Relaxed structures: Mg2ScCu9

One point defect at a time was put into Mg2ScCu9: Mg vacancy; Cu-on-Mg antisite; Cu vacancy (site 3 of 3). The perfect cell has 36 atoms. Its lattice was held, and the atoms relaxed.

Mg2ScCu9 (C2/m), relaxed in r2SCAN:
{"group": "C2/m", "cell": {"a": 8.48, "b": 4.896, "c": 8.471, "beta": 109.49}, "sites": [["Cu", "2d", 0, 0.5, 0.5], ["Cu", "4i", 0.085, 0.5, 0.2517], ["Cu", "4i", 0.1666, 0.5, 0.0004], ["Cu", "8j", 0.1666, 0.2483, 0.7486], ["Mg", "4i", 0.1435, 0, 0.4306], ["Sc", "2a", 0, 0, 0]]}

Mg2ScCu9 (C2/m), relaxed in PBEsol:
{"group": "C2/m", "cell": {"a": 8.442, "b": 4.874, "c": 8.443, "beta": 109.47}, "sites": [["Cu", "2d", 0, 0.5, 0.5], ["Cu", "4i", 0.085, 0.5, 0.2516], ["Cu", "4i", 0.1666, 0.5, 0.0005], ["Cu", "8j", 0.1666, 0.2484, 0.7487], ["Mg", "4i", 0.1432, 0, 0.4296], ["Sc", "2a", 0, 0, 0]]}

A neutral Mg vacancy in Mg2ScCu9 (C2/m), 36-atom cell, relaxed in r2SCAN:
35
Lattice="-7.3437 -4.2399 0 7.3437 -4.2399 0 2.4479 1.4133 7.9859" pbc="T T T"
Cu -2.437 -7.049 0.022
Cu 0.001 -5.66 0.005
Cu -4.924 -2.843 0.021
Cu 0.021 -2.826 0.022
Cu -2.447 -1.413 0.015
Cu 2.442 -1.409 0.005
Cu -1.232 -6.345 2.015
Cu 1.232 -6.347 2.016
Cu -4.881 -4.24 2.016
Cu -0.001 -4.224 2.021
Cu 4.878 -4.237 2.006
Cu -3.689 -2.13 2.017
Cu -1.231 -2.137 2.006
Cu 1.232 -2.134 2.015
Cu 3.685 -2.129 2.021
Mg -2.447 -4.24 3.468
Mg 2.448 -4.239 3.468
Cu -0.002 -5.618 4.003
Cu -2.476 -1.429 3.997
Cu 2.477 -1.432 4.003
Mg -5.023 -2.9 4.49
Mg 5.024 -2.901 4.487
Mg 0 -2.679 4.487
Cu -1.231 -4.945 5.984
Cu 1.235 -4.944 5.976
Cu 3.667 -4.938 5.975
Cu -2.442 -2.835 5.975
Cu 2.446 -2.834 5.984
Cu 7.345 -2.831 6.013
Cu -1.223 -0.706 6.018
Cu 1.221 -0.704 6.013
Cu 3.679 -0.699 5.976
Sc -4.899 -2.829 7.943
Sc 0 -2.825 7.924
Sc 4.897 -2.827 7.924

A neutral Mg vacancy in Mg2ScCu9 (C2/m), 36-atom cell, relaxed in PBEsol:
35
Lattice="-7.3107 -4.2208 0 7.3107 -4.2208 0 2.4369 1.4069 7.96" pbc="T T T"
Cu -2.427 -7.016 0.02
Cu 0 -5.634 0.002
Cu -4.901 -2.83 0.019
Cu 0.021 -2.815 0.02
Cu -2.437 -1.407 0.012
Cu 2.432 -1.404 0.002
Cu -1.225 -6.321 2.007
Cu 1.223 -6.324 2.008
Cu -4.865 -4.221 2.008
Cu -0.001 -4.206 2.012
Cu 4.861 -4.218 1.999
Cu -3.672 -2.12 2.008
Cu -1.222 -2.123 1.999
Cu 1.224 -2.121 2.007
Cu 3.668 -2.118 2.012
Mg -2.437 -4.221 3.448
Mg 2.437 -4.221 3.448
Cu -0.001 -5.595 3.989
Cu -2.464 -1.423 3.983
Cu 2.465 -1.425 3.989
Mg -5.007 -2.891 4.48
Mg 5.008 -2.892 4.475
Mg 0 -2.658 4.475
Cu -1.224 -4.918 5.964
Cu 1.227 -4.918 5.956
Cu 3.648 -4.919 5.955
Cu -2.436 -2.823 5.955
Cu 2.44 -2.822 5.964
Cu 7.311 -2.816 5.994
Cu -1.218 -0.703 5.998
Cu 1.217 -0.702 5.994
Cu 3.666 -0.699 5.956
Sc 0 -2.811 7.908
Sc 4.877 -2.815 7.908
Sc 2.432 1.404 7.942

A neutral Cu-on-Mg antisite in Mg2ScCu9 (C2/m), 36-atom cell, relaxed in r2SCAN:
36
Lattice="-7.3437 -4.2399 0 7.3437 -4.2399 0 2.4479 1.4133 7.9859" pbc="T T T"
Sc -2.45 -4.241 0.044
Sc 2.446 -4.241 0.044
Sc 0.002 0.001 0.215
Cu -1.222 -6.384 2.015
Cu 1.22 -6.384 2.012
Cu -4.919 -4.231 2.012
Cu -0.003 -4.231 2.004
Cu 4.917 -4.231 2.015
Cu -3.679 -2.124 2.007
Cu -1.206 -2.106 2.015
Cu 1.204 -2.106 2.015
Cu 3.678 -2.126 2.004
Mg -2.449 -4.239 3.447
Mg 2.448 -4.241 3.447
Cu 0.005 0.003 3.414
Cu 0.002 -5.665 3.986
Cu -2.442 -1.41 3.988
Cu 2.439 -1.406 3.986
Mg -4.975 -2.873 4.508
Mg 4.976 -2.873 4.498
Mg 0 -2.734 4.498
Cu -1.227 -4.938 5.969
Cu 1.229 -4.936 5.964
Cu 3.664 -4.943 5.968
Cu -2.449 -2.835 5.968
Cu 2.454 -2.833 5.969
Cu 7.343 -2.84 5.963
Cu -1.212 -0.7 5.964
Cu 1.212 -0.701 5.963
Cu 3.683 -0.708 5.964
Cu 0.006 -5.658 7.979
Cu 2.444 -4.246 7.974
Cu -2.448 -1.413 7.978
Cu 2.447 -1.406 7.979
Cu 0.004 0.002 7.973
Cu 4.889 0 7.974

A neutral Cu-on-Mg antisite in Mg2ScCu9 (C2/m), 36-atom cell, relaxed in PBEsol:
36
Lattice="-7.3107 -4.2208 0 7.3107 -4.2208 0 2.4369 1.4069 7.96" pbc="T T T"
Sc -2.439 -4.222 0.035
Sc 2.435 -4.222 0.035
Sc 0.002 0.001 0.207
Cu -1.215 -6.357 2.009
Cu 1.214 -6.357 2.005
Cu -4.899 -4.212 2.005
Cu -0.002 -4.213 1.998
Cu 4.897 -4.213 2.008
Cu -3.662 -2.114 2
Cu -1.2 -2.095 2.008
Cu 1.198 -2.095 2.009
Cu 3.661 -2.116 1.998
Mg -2.438 -4.22 3.427
Mg 2.437 -4.222 3.427
Cu 0.005 0.003 3.401
Cu 0.002 -5.641 3.973
Cu -2.429 -1.402 3.975
Cu 2.426 -1.399 3.973
Mg -4.953 -2.859 4.504
Mg 4.954 -2.861 4.491
Mg 0 -2.721 4.491
Cu 1.222 -4.913 5.946
Cu 3.647 -4.922 5.949
Cu -2.439 -2.822 5.949
Cu 7.31 -2.827 5.946
Cu -1.207 -0.697 5.946
Cu 1.207 -0.698 5.946
Cu 3.667 -0.706 5.946
Cu -1.22 -4.914 5.95
Cu 2.445 -2.821 5.95
Cu 2.433 -4.226 7.949
Cu 0.003 0.002 7.949
Cu 4.868 0 7.949
Cu -2.436 -1.406 7.955
Cu 2.436 -1.4 7.955
Cu 7.316 -1.411 7.955

A neutral Cu vacancy (site 3 of 3) in Mg2ScCu9 (C2/m), 36-atom cell, relaxed in r2SCAN:
35
Lattice="-7.3437 -4.2399 0 7.3437 -4.2399 0 2.4479 1.4133 7.9859" pbc="T T T"
Sc 0.005 -0.008 0.031
Sc 2.429 -4.278 0.076
Sc -2.417 -4.199 0.07
Cu -1.245 -6.358 2.018
Cu 1.22 -6.369 1.997
Cu 3.654 -6.357 1.996
Cu -4.901 -4.234 1.996
Cu -0.007 -4.229 2.016
Cu 4.887 -4.228 2.001
Cu -1.211 -2.114 1.99
Cu 1.228 -2.123 2.004
Cu 3.677 -2.126 1.999
Mg -2.456 -4.232 3.425
Mg 2.438 -4.243 3.449
Mg 7.34 -4.232 3.435
Cu -0.025 -5.639 4.017
Cu -2.448 -1.438 3.988
Cu 2.471 -1.403 3.996
Mg 0.006 -2.825 4.548
Mg 4.897 -2.832 4.55
Mg -4.895 -2.828 4.551
Cu 3.658 -4.952 5.978
Cu 1.185 -4.933 5.978
Cu -2.418 -2.872 5.972
Cu 2.451 -2.836 5.977
Cu 7.317 -2.801 5.977
Cu -1.216 -0.705 5.966
Cu 1.223 -0.693 5.98
Cu 3.729 -0.712 5.976
Cu -2.387 -4.269 7.939
Cu -0.038 -5.626 7.955
Cu 2.424 -4.251 7.976
Cu 7.337 -4.22 7.968
Cu -2.44 -1.439 7.971
Cu 2.479 -1.409 7.979

A neutral Cu vacancy (site 3 of 3) in Mg2ScCu9 (C2/m), 36-atom cell, relaxed in PBEsol:
35
Lattice="-7.3107 -4.2208 0 7.3107 -4.2208 0 2.4369 1.4069 7.96" pbc="T T T"
Sc 0.005 -0.009 0.027
Sc 2.419 -4.259 0.07
Sc -2.406 -4.18 0.064
Cu -1.238 -6.33 2.009
Cu 1.214 -6.34 1.991
Cu 3.638 -6.328 1.989
Cu -4.879 -4.215 1.989
Cu -0.006 -4.21 2.007
Cu 4.866 -4.209 1.994
Cu -1.206 -2.105 1.982
Cu 1.223 -2.114 1.996
Cu 3.66 -2.116 1.998
Mg -2.445 -4.212 3.405
Mg 2.428 -4.224 3.43
Mg 7.307 -4.214 3.417
Cu -0.028 -5.612 4.004
Cu -2.437 -1.432 3.975
Cu 2.457 -1.395 3.985
Mg -4.875 -2.815 4.547
Mg 0.004 -2.815 4.544
Mg 4.877 -2.817 4.545
Cu -1.211 -0.702 5.948
Cu 1.174 -4.907 5.961
Cu 3.64 -4.933 5.959
Cu -2.4 -2.862 5.952
Cu 2.44 -2.823 5.958
Cu 7.278 -2.786 5.96
Cu 1.22 -0.686 5.963
Cu 3.718 -0.713 5.956
Cu -0.042 -5.599 7.931
Cu -2.372 -4.253 7.914
Cu 2.414 -4.232 7.949
Cu 7.304 -4.202 7.942
Cu -2.429 -1.432 7.947
Cu 2.468 -1.403 7.953
